Relaxed structures from a DFT study of these cases:
- an O vacancy with added NH near the interface of amorphous Al2O3 on amorphous InGaZnO4
- an O vacancy near the interface of amorphous Al2O3 on amorphous InGaZnO4

They can include metastable forms and reference structures, such as a clean host or a free molecule. Learned potentials proposed many of the starting structures, and made any amorphous part.

A periodic cell (Al52Ga20HIn20NO157Zn20, charge +3, net moment 1 μB), relaxed in r2SCAN:
271
Lattice="11 0 0 0 11 0 0 0 25.6374" pbc="T T T"
O 7.586 9.487 0.25
Ga 8.29 3.728 0.325
O 0.272 9.92 0.262
In 2.587 3.948 0.522
Zn 6.912 0.253 0.623
Zn 3.554 0.516 0.662
O 5.698 7.195 0.652
Ga 5.715 5.314 1.072
O 9 5.291 1.095
In 10.965 6.13 1.141
In 3.581 7.507 1.086
O 1.397 7.711 1.133
In 9.417 9.075 1.091
O 5.88 3.218 1.181
O 3.864 5.373 1.376
O 3.117 2.178 1.634
O 9.074 2.62 1.615
Zn 10.973 2.886 1.646
O 3.367 9.796 1.603
O 0.438 0.969 1.781
Zn 1.491 9.633 1.829
O 0.952 4.45 2.176
O 5.836 0.246 2.316
Ga 5.82 2.066 2.547
O 9.69 7.498 2.55
O 8.871 10.528 2.579
O 6.449 5.554 2.858
Zn 8.509 5.755 2.951
Ga 10.44 0.283 3.147
O 4.374 7.695 3.095
Ga 2.877 1.976 3.42
Zn 8.859 2.809 3.515
O 0.47 9.696 3.51
In 4.371 9.871 3.461
O 1.142 6.692 3.717
O 7.166 2.022 3.827
O 4.627 2.659 3.881
Zn 5.014 4.665 3.886
Ga 1.392 4.848 3.949
Ga 10.809 7.941 3.959
O 3.013 0.345 4.214
In 7.489 10.886 4.206
O 9.409 4.473 4.255
Zn 2.953 7.108 4.269
In 6.138 7.314 4.261
O 1.7 2.98 4.37
O 6.108 9.376 4.489
O 10.127 1.405 4.576
O 3.271 5.167 4.597
O 8.007 6.863 5.044
Zn 1.689 10.134 4.995
O 3.057 8.804 5.164
Ga 5.769 2.365 5.439
O 6.258 4.165 5.46
Zn 0.106 2.905 5.595
O 8.779 10.072 5.699
O 10.75 8.096 5.765
O 0.867 4.844 5.87
O 6.663 0.896 5.988
In 8.379 4.95 5.968
O 5.176 6.782 6.115
In 2.792 3.977 6.326
O 4.178 2.345 6.603
In 9.878 0.488 6.707
Zn 0.361 6.482 6.689
In 8.777 8.184 6.655
O 0.983 10.704 6.729
In 3.992 8.227 6.93
Zn 2.757 0.854 7.041
O 9.706 2.627 7.061
Zn 5.695 5.2 7.068
O 1.523 2.496 7.163
O 9.497 6.196 7.374
O 4.323 10.294 7.379
O 1.871 7.55 7.577
In 6.48 10.728 7.639
O 7.386 4.468 7.822
O 7.062 8.718 7.845
Ga 0.928 9.172 7.794
O 4.125 4.545 8.092
O 8.45 0.379 8.331
O 10.223 8.895 8.426
In 8.027 2.543 8.507
Ga 4.384 2.567 8.535
O 6.042 1.762 8.64
In 0.214 3.022 8.719
O 3.314 1.049 9.047
Zn 8.591 5.5 9.013
O 4.265 8.143 9.081
Ga 3.924 10.095 9.237
O 10.946 1.021 9.302
O 2.025 9.632 9.322
Zn 2.269 7.444 9.537
O 9.45 3.805 9.661
In 6.366 8.027 9.67
Ga 4.515 5.138 9.9
Zn 1.626 0.442 9.956
O 1.606 3.915 9.988
O 6.126 5.946 10.039
Ga 10.073 7.931 10.005
O 8.425 7.104 10.117
O 5.614 10.242 10.125
In 9.37 0.137 10.305
O 4.399 3.319 10.359
O 0.528 6.874 10.358
Zn 6.018 1.238 10.534
O 7.912 1.675 10.599
O 3.304 6.259 10.797
Ga 2.762 2.984 11.184
O 9.85 9.335 11.213
O 2.062 1.351 11.591
In 0.915 5.202 11.565
In 9.089 2.958 11.687
Zn 7.536 6.314 11.776
Ga 4.12 7.574 11.837
O 3.412 9.329 11.847
O 5.929 7.939 12.002
O 5.169 1.222 12.234
O 9.969 0.87 12.332
Zn 5.071 10.31 12.295
O 10.969 3.404 12.355
O 8.394 4.762 12.445
O 2.509 4.089 12.629
Ga 0.732 1.226 12.836
O 5.565 5.055 12.917
Ga 9.8 8.928 13.015
O 8.341 7.77 13.148
Ga 2.205 9.181 13.261
O 0.559 8.251 13.361
Ga 5.962 2.144 13.546
Zn 3.694 5.228 13.464
O 3.363 7.196 13.452
N 6.072 4.049 13.63
O 0.273 5.587 13.556
O 7.858 2.321 13.715
Ga 6.708 8.313 13.759
O 1.5 10.806 13.811
O 6.273 10.105 13.939
Al 0.028 3.911 14.118
Al 7.948 4.261 14.072
O 0.269 2.057 14.434
O 9.514 9.954 14.514
Al 0.568 6.937 14.574
In 9.288 1.039 14.652
O 9.443 3.893 15.034
O 7.519 5.727 15.041
O 3.041 9.215 14.984
H 2.993 2.626 15.142
O 5.722 7.631 15.239
O 5.467 1.482 15.26
Al 3.608 7.527 15.321
O 3.485 3.404 15.449
O 4.134 5.727 15.416
Al 6.234 10.893 15.543
O 1.95 6.686 15.585
Al 1.953 10.506 15.581
O 1.015 4.063 15.688
O 10.229 7.29 15.652
Al 5.863 5.814 15.794
Al 2.527 4.997 16.023
Al 9.831 9.042 16.035
O 2.236 1.162 16.135
Al 8.677 6.551 16.118
O 7.844 0.339 16.167
Al 0.942 2.323 16.158
O 0.449 9.798 16.322
Al 4.846 2.727 16.381
O 8.183 8.306 16.354
O 5.824 4.163 16.621
O 10.305 1.877 16.7
O 5.511 9.786 16.714
Al 9.478 3.49 16.838
Al 6.514 8.273 16.947
O 3.868 7.734 17.237
O 8.846 5.169 17.258
O 7.88 2.829 17.395
O 6.607 6.428 17.4
O 2.722 10.294 17.53
Al 7.177 4.446 17.713
Al 7.851 1.113 17.787
O 2.479 5.192 17.778
Al 4.157 9.38 17.803
O 4.305 2.025 17.865
O 1.462 2.622 17.991
Al 0.96 9.658 18.035
Al 2.627 1.15 18.103
Al 2.693 6.884 18.3
O 10.261 3.566 18.531
O 1.367 8.013 18.478
O 10.178 9.149 18.517
O 6.416 0.518 18.609
Al 10.793 1.813 18.721
Al 1.129 4.333 18.678
O 6.71 8.552 18.709
O 0.868 0.269 18.8
O 9.248 0.823 18.824
O 0.106 5.797 18.827
Al 9.434 5.127 19.247
Al 7.179 6.859 19.208
Al 10.703 7.496 19.246
O 8.932 6.911 19.319
O 7.433 4.836 19.398
Al 5.112 1.563 19.456
O 4.491 9.39 19.588
Al 9.434 10.289 19.675
O 3.34 0.955 19.808
Al 6.33 9.998 19.811
O 3.408 6.746 19.907
O 1.862 4.257 20.338
O 0.425 1.951 20.449
O 5.981 2.848 20.43
O 5.899 6.446 20.372
O 7.951 10.171 20.517
Al 0.942 0.222 20.721
Al 4.778 7.805 20.732
Al 6.119 4.674 20.835
O 2.063 9.81 20.824
O 5.532 0.404 20.857
O 9.771 4.769 20.948
Al 3.739 10.553 20.916
O 0.125 7.511 20.966
Al 2.925 5.504 21.068
O 10.427 10.377 21.078
O 6.128 8.838 21.436
Al 1.278 3.022 21.502
O 4.352 4.599 21.635
Al 6.589 1.7 21.822
Al 0.042 5.831 21.839
Al 1.654 8.213 21.779
O 3.568 8.235 22.009
Al 7.547 9.628 22.149
O 8.262 2.372 22.247
O 1.801 6.298 22.165
O 7.183 4.891 22.315
Al 8.873 4.234 22.407
O 0.976 0.507 22.522
O 2.678 2.482 22.505
O 0.404 3.996 22.645
O 3.842 10.959 22.733
Al 4.124 3.405 22.934
Al 10.581 10.265 22.881
O 6.949 0.127 22.985
O 9.031 9.098 22.988
O 5.6 2.447 23.117
O 9.766 5.979 23.095
Al 2.447 0.872 23.311
O 0.751 8.887 23.274
O 5.009 6.44 23.605
Al 4.133 7.912 23.637
Al 6.571 5.78 23.731
Al 5.321 10.841 23.722
Al 9.259 7.493 23.783
Al 8.715 1.751 23.867
O 9.991 0.54 24.191
O 9.312 3.558 24.215
O 7.564 7.19 24.206
O 5.358 9.136 24.238
Al 0.103 3.928 24.349
O 4.056 3.498 24.701
O 2.824 8.065 24.772
O 2.136 0.525 24.967
Al 5.711 2.665 25.017
Al 1.042 8.41 25.015
O 6.693 4.62 25.108
O 5.183 0.827 25.205
O 7.497 1.961 25.165
O 1.019 5.142 25.212
O 10.265 7.678 25.239
Al 6.552 8.249 25.215
O 0.574 2.569 25.363
Al 0.438 0.743 25.527

A periodic cell (Al52Ga20HIn20NO157Zn20, charge +3, net moment 1 μB), relaxed in r2SCAN:
271
Lattice="11 0 0 0 11 0 0 0 25.6374" pbc="T T T"
O 7.571 9.488 0.24
O 0.28 9.929 0.249
Ga 8.305 3.754 0.316
In 2.586 3.953 0.513
O 5.679 7.189 0.635
Zn 6.986 0.269 0.723
Zn 3.571 0.55 0.7
In 9.411 9.1 1.04
Ga 5.703 5.312 1.065
O 8.966 5.337 1.084
In 3.574 7.506 1.108
O 5.878 3.259 1.178
In 10.945 6.155 1.167
O 1.401 7.731 1.163
O 3.851 5.377 1.371
O 9.106 2.673 1.62
O 3.114 2.2 1.69
Zn 0.006 2.918 1.655
O 3.305 9.897 1.714
O 0.432 0.989 1.757
Zn 1.437 9.652 1.847
O 0.93 4.506 2.2
O 5.818 0.309 2.402
O 8.747 10.652 2.416
O 9.62 7.56 2.535
Ga 5.762 2.148 2.564
O 6.391 5.606 2.862
Zn 8.43 5.836 2.921
Ga 10.318 0.35 3.045
O 4.278 7.737 3.115
Ga 2.846 2.049 3.475
Zn 8.843 2.936 3.499
O 0.333 9.754 3.482
In 4.229 9.92 3.577
O 7.133 2.173 3.823
O 1.016 6.745 3.777
O 4.59 2.741 3.898
Zn 4.951 4.75 3.917
Ga 1.316 4.901 3.988
Ga 10.68 8.001 3.981
In 7.335 10.941 4.089
O 9.356 4.604 4.256
Zn 2.845 7.155 4.281
In 6.015 7.364 4.297
O 1.623 3.039 4.362
O 2.916 0.475 4.458
O 10.078 1.502 4.463
O 3.189 5.229 4.586
O 5.972 9.432 4.556
O 7.916 6.96 4.994
Zn 1.485 10.143 5.009
O 2.919 8.877 5.153
Ga 5.821 2.504 5.43
O 8.733 10.047 5.403
O 6.171 4.335 5.519
Zn 0.149 2.936 5.649
O 10.66 8.179 5.798
O 6.636 0.945 5.915
O 0.847 4.891 5.946
In 8.254 5.059 5.931
O 5.045 6.885 6.15
In 9.729 0.531 6.395
In 2.815 4.098 6.387
Zn 2.879 0.937 6.584
O 4.242 2.405 6.558
In 8.636 8.271 6.569
Zn 0.265 6.537 6.697
O 0.742 10.754 6.695
In 3.849 8.331 6.952
O 1.62 2.458 7.131
O 9.821 2.574 7.059
Zn 5.654 5.425 7.337
O 4.109 10.478 7.324
O 9.384 6.35 7.364
O 1.736 7.674 7.592
In 6.34 10.849 7.608
O 7.449 4.437 7.789
O 7.013 8.855 7.785
Ga 0.768 9.274 7.796
O 8.429 0.415 8.085
O 4.008 4.545 8.066
In 8.133 2.565 8.456
Ga 4.488 2.721 8.454
O 6.125 1.855 8.576
O 10.095 9.066 8.611
In 0.342 2.934 8.726
Zn 8.586 5.525 8.982
O 4.12 8.364 9.097
O 5.902 6.157 9.244
Ga 3.82 10.314 9.201
O 1.915 9.767 9.272
O 3.396 1.274 9.359
Zn 2.239 7.587 9.543
O 9.555 3.839 9.575
In 6.27 8.18 9.609
O 10.839 1.195 9.777
O 5.654 10.392 9.821
In 9.275 10.878 9.905
O 1.801 3.723 10.053
Ga 9.982 7.9 10.089
Zn 1.431 0.295 10.222
Ga 4.686 5.231 10.237
O 8.319 7.07 10.193
O 4.675 3.386 10.316
O 0.477 6.889 10.301
Zn 6.125 1.304 10.488
O 8.064 1.531 10.554
Ga 3.053 2.521 10.849
O 3.148 6.288 10.796
O 9.79 9.377 11.274
In 1.163 5.234 11.406
In 9.298 2.888 11.542
O 2.066 1.214 11.735
O 3.287 9.312 11.841
Zn 7.514 6.28 11.877
Ga 4.148 7.562 11.86
O 5.841 8.447 11.913
O 5.462 5.843 11.961
O 5.122 1.167 12.109
Zn 5.018 10.283 12.236
O 0.003 3.711 12.254
O 8.178 4.542 12.319
O 3.177 3.564 12.555
O 9.994 1.252 12.905
Ga 0.861 1.277 13.104
Ga 9.766 8.894 13.055
O 8.247 7.741 13.166
O 0.566 8.225 13.325
Ga 2.184 9.241 13.312
N 4.076 3.405 13.526
Zn 4.372 5.447 13.487
O 3.472 7.198 13.518
Ga 5.595 2.073 13.6
O 1 5.519 13.561
Ga 6.645 8.446 13.74
O 7.337 2.501 13.932
Al 0.216 3.998 14.043
Al 8.011 4.126 13.997
O 6.193 10.205 14.011
O 1.387 10.761 14.011
O 1.208 2.572 14.307
H 3.546 3.443 14.456
Al 0.731 6.92 14.537
O 9.494 9.918 14.533
In 9.199 1.069 14.828
O 9.564 3.822 14.764
O 7.381 5.509 14.947
O 3.069 9.211 15.013
O 5.769 7.62 15.241
O 5.196 1.483 15.361
O 4.173 5.678 15.428
O 10.205 7.145 15.395
Al 3.667 7.537 15.369
Al 6.102 10.957 15.617
O 1.999 6.784 15.718
Al 1.946 10.407 15.741
O 3.093 3.427 15.936
Al 5.853 5.754 15.945
Al 9.886 8.902 15.935
Al 8.645 6.45 15.967
Al 1.397 2.493 16.111
O 0.691 4.279 16.056
O 7.755 0.31 16.179
Al 2.409 5.076 16.165
O 2.268 0.994 16.344
O 8.265 8.206 16.328
O 10.555 1.883 16.353
O 0.455 9.594 16.411
Al 4.6 2.738 16.544
Al 9.864 3.564 16.658
O 5.806 4.071 16.721
O 5.522 9.756 16.77
Al 6.599 8.282 16.941
O 8.914 5.102 17.083
O 8.124 2.735 17.188
O 3.96 7.659 17.297
O 6.696 6.432 17.367
Al 7.346 4.23 17.616
O 2.72 10.108 17.655
Al 7.895 1.101 17.786
O 2.526 5.223 17.91
Al 4.213 9.304 17.88
O 4.282 1.923 18.021
O 1.521 2.584 18.077
Al 0.962 9.544 18.148
Al 2.611 1.022 18.206
Al 2.772 6.88 18.411
O 10.296 3.489 18.494
O 1.388 7.908 18.597
O 6.48 0.514 18.658
O 9.348 0.776 18.732
Al 10.889 1.789 18.736
Al 1.173 4.3 18.716
O 6.814 8.533 18.706
O 10.226 9.072 18.682
O 0.902 0.211 18.841
O 0.108 5.712 18.905
Al 7.235 6.8 19.147
O 7.511 4.681 19.308
Al 9.463 5.009 19.29
O 8.958 6.791 19.345
Al 10.706 7.406 19.33
Al 5.114 1.468 19.55
O 4.579 9.31 19.643
Al 9.488 10.295 19.712
Al 6.4 9.956 19.838
O 3.329 0.812 19.935
O 3.499 6.729 20.006
O 5.983 6.36 20.319
O 1.901 4.243 20.393
O 0.469 1.925 20.483
O 6.007 2.773 20.479
O 8.001 10.215 20.558
Al 1.006 0.197 20.757
Al 6.174 4.597 20.799
Al 4.893 7.731 20.794
O 2.038 9.717 20.842
O 5.582 0.317 20.919
O 9.806 4.671 20.995
Al 3.75 10.373 21.02
Al 2.982 5.466 21.12
O 0.114 7.433 21.052
O 10.454 10.414 21.13
Al 1.326 2.994 21.532
O 6.26 8.745 21.456
O 4.413 4.554 21.652
Al 1.658 8.167 21.804
Al 6.625 1.637 21.853
Al 0.092 5.76 21.884
O 3.655 8.341 22.011
O 1.876 6.304 22.208
Al 7.614 9.616 22.18
O 8.28 2.34 22.276
O 7.202 4.859 22.302
Al 8.873 4.187 22.432
O 2.726 2.454 22.525
O 1.041 0.475 22.56
O 0.502 4.004 22.683
O 3.887 10.933 22.803
Al 4.172 3.363 22.943
Al 10.629 10.257 22.91
O 7.011 0.104 23.045
O 9.087 9.081 23.023
O 9.799 5.925 23.134
O 5.627 2.378 23.156
Al 2.502 0.863 23.346
O 0.787 8.867 23.299
O 5.037 6.481 23.524
Al 4.159 7.952 23.65
Al 6.581 5.779 23.698
Al 9.291 7.459 23.785
Al 5.372 10.856 23.786
Al 8.724 1.722 23.896
O 10.029 0.549 24.213
O 9.34 3.538 24.224
O 7.586 7.175 24.204
O 5.38 9.145 24.265
Al 0.118 3.96 24.366
O 4.079 3.489 24.709
O 2.853 8.076 24.802
O 2.168 0.543 25.003
Al 5.737 2.66 25.038
Al 1.061 8.406 25.032
O 6.694 4.621 25.082
O 7.525 1.967 25.206
O 1.018 5.178 25.239
O 10.285 7.67 25.248
Al 6.566 8.233 25.211
O 5.224 0.826 25.282
O 0.627 2.604 25.373
Al 0.464 0.767 25.523

A periodic cell (Al52Ga20HIn20NO157Zn20), relaxed in r2SCAN:
271
Lattice="11 0 0 0 11 0 0 0 25.6374" pbc="T T T"
O 7.579 9.48 0.222
O 0.285 9.918 0.243
Ga 8.297 3.755 0.31
In 2.573 3.95 0.484
Zn 6.952 0.253 0.68
Zn 3.559 0.539 0.682
O 5.708 7.188 0.656
Ga 5.694 5.302 1.069
O 8.964 5.334 1.091
In 3.578 7.511 1.08
O 1.391 7.718 1.136
In 9.415 9.089 1.053
O 5.853 3.23 1.171
In 10.945 6.147 1.172
O 3.84 5.384 1.31
O 3.087 2.209 1.632
O 9.083 2.667 1.605
Zn 10.987 2.897 1.639
O 3.345 9.809 1.588
O 0.409 0.975 1.74
Zn 1.469 9.64 1.847
O 0.922 4.479 2.181
O 5.822 0.285 2.344
O 9.641 7.545 2.541
O 8.791 10.605 2.454
Ga 5.794 2.116 2.567
O 6.391 5.557 2.859
Zn 8.442 5.817 2.95
Ga 10.366 0.303 3.081
O 4.287 7.697 3.088
Ga 2.836 2.027 3.426
Zn 8.845 2.88 3.503
O 0.395 9.73 3.498
In 4.268 9.878 3.485
O 1.05 6.727 3.718
O 7.155 2.088 3.82
O 4.589 2.681 3.882
Zn 4.976 4.694 3.958
Ga 1.328 4.88 3.97
Ga 10.728 7.985 3.984
O 2.896 0.358 4.133
In 7.374 10.918 4.125
O 9.348 4.554 4.25
Zn 2.875 7.121 4.293
In 6.028 7.323 4.28
O 1.625 3.007 4.351
O 10.095 1.466 4.478
O 6.022 9.388 4.454
O 3.195 5.185 4.553
O 7.92 6.9 5.002
Zn 1.6 10.201 5.036
O 2.955 8.845 5.134
Ga 5.714 2.42 5.491
O 6.16 4.233 5.512
O 8.76 10.05 5.467
Zn 0.111 2.948 5.642
O 10.646 8.126 5.786
O 6.584 0.887 5.938
O 0.836 4.902 5.895
In 8.268 4.991 5.953
O 5.029 6.838 6.096
In 2.779 4.031 6.363
In 9.761 0.537 6.469
O 4.141 2.314 6.574
In 8.649 8.236 6.603
Zn 0.282 6.53 6.741
O 0.81 10.743 6.726
In 3.869 8.302 6.945
O 9.717 2.619 7.015
Zn 2.728 0.931 7.115
O 1.481 2.503 7.15
Zn 5.625 5.396 7.329
O 4.118 10.413 7.325
O 9.39 6.297 7.381
O 1.741 7.674 7.619
In 6.332 10.819 7.67
O 7.411 4.415 7.77
O 7.022 8.813 7.815
Ga 0.805 9.28 7.881
O 3.985 4.506 7.991
O 8.423 0.41 8.124
In 8.07 2.546 8.49
Ga 4.42 2.724 8.523
O 6.069 1.867 8.64
O 10.107 9.05 8.614
In 0.23 3.046 8.764
Zn 8.488 5.524 9.003
O 3.305 1.203 9.145
O 4.176 8.341 9.05
O 5.92 6.125 9.184
Ga 3.857 10.238 9.24
O 1.935 9.776 9.336
O 10.912 1.148 9.589
O 9.417 3.813 9.61
Zn 2.29 7.628 9.606
In 6.274 8.142 9.683
O 5.679 10.402 9.811
O 1.688 3.911 9.939
In 9.333 10.909 9.96
Zn 1.601 0.493 10.139
Ga 9.999 7.909 10.13
O 8.336 7.073 10.206
O 4.56 3.425 10.343
Ga 4.743 5.291 10.334
O 0.516 6.959 10.385
Zn 6.096 1.269 10.566
O 8.057 1.496 10.582
O 3.232 6.399 10.779
Ga 2.872 2.969 11.064
O 9.784 9.384 11.295
In 9.226 2.858 11.64
In 1.266 5.368 11.564
O 2.165 1.4 11.699
O 3.378 9.364 11.837
O 5.582 5.976 11.892
Zn 7.589 6.289 11.94
Ga 4.273 7.425 12.049
O 5.879 8.521 11.97
O 10.955 3.771 12.17
O 5.251 1.242 12.271
O 2.827 4.194 12.411
O 8.158 4.519 12.382
Zn 4.984 10.341 12.417
O 10.138 1.179 12.81
H 5.746 4.532 13.003
Ga 0.971 1.282 13.08
Ga 9.802 8.933 13.094
O 8.312 7.756 13.18
Ga 2.291 9.108 13.326
O 0.537 8.261 13.436
O 3.232 7.354 13.53
Ga 5.915 2.155 13.696
O 0.74 5.585 13.715
Ga 6.7 8.435 13.754
O 7.763 2.251 13.855
Al 0.075 3.997 13.922
N 5.729 4.058 13.92
O 1.521 10.756 13.93
Zn 3.723 4.249 13.995
Al 7.907 4.078 14.064
O 6.264 10.185 14.07
O 1.087 2.615 14.327
O 9.486 9.957 14.565
Al 0.629 6.987 14.695
In 9.293 1.079 14.794
O 9.554 3.83 14.832
O 7.566 5.562 15.025
O 5.73 7.511 15.148
O 3.113 9.239 15.117
Al 3.627 7.505 15.345
O 5.324 1.481 15.373
Al 5.792 5.481 15.436
O 4.019 5.709 15.434
O 10.164 7.25 15.627
Al 1.952 10.444 15.673
Al 6.198 10.938 15.66
O 3.102 3.439 15.801
O 1.928 6.839 15.843
Al 9.801 8.998 16.038
Al 1.371 2.52 16.116
O 7.832 0.335 16.227
Al 2.4 5.115 16.209
Al 8.587 6.527 16.151
O 2.268 1.023 16.309
O 0.722 4.269 16.329
O 8.14 8.308 16.329
O 10.552 1.888 16.427
O 0.447 9.689 16.382
Al 4.609 2.737 16.463
Al 9.856 3.593 16.69
O 5.761 4.088 16.678
O 5.525 9.736 16.754
Al 6.453 8.148 16.897
O 8.078 2.848 17.217
O 8.992 5.145 17.213
O 6.799 6.359 17.339
O 4.004 7.678 17.315
Al 7.276 4.406 17.565
O 2.725 10.169 17.693
Al 7.898 1.192 17.775
Al 4.205 9.335 17.848
O 4.283 1.948 17.966
O 2.581 5.223 17.95
O 1.548 2.556 18.101
Al 0.97 9.579 18.093
Al 2.625 1.044 18.176
Al 2.769 6.907 18.37
O 10.313 3.49 18.538
O 6.479 0.544 18.635
Al 1.137 4.313 18.606
O 1.389 7.956 18.59
O 10.192 9.092 18.584
Al 10.893 1.793 18.715
O 6.706 8.486 18.689
O 9.323 0.825 18.758
O 0.868 0.2 18.857
O 0.113 5.75 18.895
Al 7.215 6.793 19.137
Al 9.451 5.04 19.216
O 7.465 4.727 19.315
Al 10.698 7.435 19.291
O 8.946 6.838 19.351
Al 5.12 1.506 19.498
O 4.551 9.356 19.637
Al 9.482 10.309 19.66
Al 6.383 9.962 19.774
O 3.341 0.873 19.911
O 3.47 6.765 19.985
O 1.859 4.253 20.348
O 5.959 6.386 20.339
O 0.447 1.906 20.491
O 5.994 2.796 20.465
O 7.99 10.165 20.499
Al 0.975 0.19 20.748
Al 6.171 4.622 20.768
Al 4.861 7.762 20.753
O 5.583 0.344 20.887
O 2.059 9.751 20.864
O 9.772 4.709 20.951
O 0.112 7.473 21.019
Al 3.757 10.448 20.97
Al 2.951 5.47 21.056
O 10.431 10.383 21.104
Al 1.306 3.013 21.485
O 6.213 8.769 21.463
O 4.382 4.568 21.626
Al 6.607 1.655 21.824
Al 0.066 5.777 21.818
Al 1.669 8.167 21.784
O 3.63 8.281 22.017
Al 7.597 9.615 22.133
O 1.842 6.284 22.169
O 8.272 2.339 22.255
O 7.191 4.855 22.297
Al 8.873 4.193 22.393
O 2.696 2.457 22.504
O 1.008 0.453 22.561
O 0.447 3.985 22.649
O 3.876 10.94 22.772
Al 4.151 3.37 22.911
Al 10.607 10.237 22.889
O 6.999 0.101 23.014
O 9.06 9.076 22.999
O 5.616 2.395 23.131
O 9.796 5.936 23.104
Al 2.478 0.86 23.319
O 0.764 8.849 23.286
O 5.029 6.444 23.596
Al 4.152 7.917 23.64
Al 6.581 5.76 23.701
Al 5.36 10.833 23.749
Al 9.284 7.46 23.768
Al 8.708 1.722 23.876
O 10 0.532 24.201
O 9.314 3.543 24.209
O 7.584 7.162 24.195
Al 0.096 3.951 24.338
O 5.368 9.127 24.258
O 4.065 3.483 24.68
O 2.834 8.049 24.771
O 2.155 0.546 24.98
Al 5.717 2.649 25.02
Al 1.05 8.394 25.02
O 6.694 4.608 25.09
O 5.204 0.815 25.236
O 7.506 1.955 25.184
O 0.995 5.163 25.22
O 10.266 7.667 25.238
Al 6.566 8.221 25.202
O 0.588 2.588 25.346
Al 0.448 0.752 25.507
